Relaxed structures: Er3Si5 on Si(111), with segregated Au

The contact is strained to fit the semiconductor's face, in one or more orientations, and the learned potential PET-MAD chose the terminations. DFT then relaxed each cell, with the semiconductor's middle held.

A periodic cell with two interfaces (Au2Er12Si61), relaxed in r2SCAN:
75
Lattice="0 6.6622 0 -5.7697 -3.3311 0 1.9133 3.3524 39.4449" pbc="T T T"
Si -3.846 0 1.178
Si -1.923 3.331 1.178
Si 0 6.662 1.178
Si -1.923 1.11 1.963
Si -3.846 4.442 1.963
Si 0 4.441 1.963
Si -1.923 1.11 4.318
Si -3.846 4.442 4.318
Si 0 4.441 4.318
Si -3.846 2.221 5.104
Si 0 2.221 5.104
Si -1.923 5.552 5.104
Si -3.851 2.22 7.475
Si -0.006 2.221 7.474
Si -1.925 5.555 7.473
Si -3.846 -0.006 8.264
Si -1.926 3.331 8.26
Si 0.002 6.662 8.269
Si -3.855 -0.013 10.62
Si -1.954 3.342 10.613
Si -0.004 6.674 10.629
Si -1.93 1.121 11.504
Si -0.011 4.435 11.485
Si -3.854 4.435 11.612
Er -3.888 0.093 13.608
Er -1.871 3.311 13.627
Er -0.07 6.591 13.655
Si 0.343 2.062 15.619
Si -3.921 2.586 15.63
Si 0.004 4.441 15.646
Si -2.167 5.335 15.636
Au -1.954 1.123 15.681
Er -3.903 0.118 17.732
Er -1.832 3.285 17.729
Er -0.107 6.564 17.702
Si -1.937 1.103 19.72
Si 0.264 2.056 19.74
Si -3.865 2.523 19.78
Si -0.05 4.431 19.772
Si -2.273 5.358 19.78
Er -3.895 0.07 21.787
Er -1.827 3.25 21.775
Er -0.087 6.659 21.8
Si 0.014 2.222 23.834
Au -3.844 2.267 23.798
Si -1.873 0.815 23.892
Si -0.328 4.582 23.9
Si -3.564 4.702 23.85
Er 0.037 6.746 25.831
Er -3.919 0.044 25.853
Er -1.891 3.256 25.876
Si -1.928 5.578 27.864
Si -3.85 2.233 27.956
Si -0.004 2.245 27.979
Si -3.828 0.01 28.849
Si -1.925 3.365 28.846
Si -0.006 6.669 28.837
Si -3.855 0.024 31.196
Si -1.934 3.359 31.194
Si -0.012 6.685 31.189
Si -1.928 1.133 31.976
Si -3.854 4.462 31.978
Si -0.004 4.464 31.978
Si -1.933 1.132 34.341
Si -3.856 4.463 34.341
Si -0.01 4.463 34.341
Si -3.856 2.242 35.127
Si -0.01 2.242 35.127
Si -1.933 5.573 35.127
Si -3.856 2.242 37.482
Si -0.01 2.242 37.482
Si -1.933 5.573 37.482
Si -3.856 0.021 38.267
Si -1.933 3.352 38.267
Si -0.01 6.683 38.267
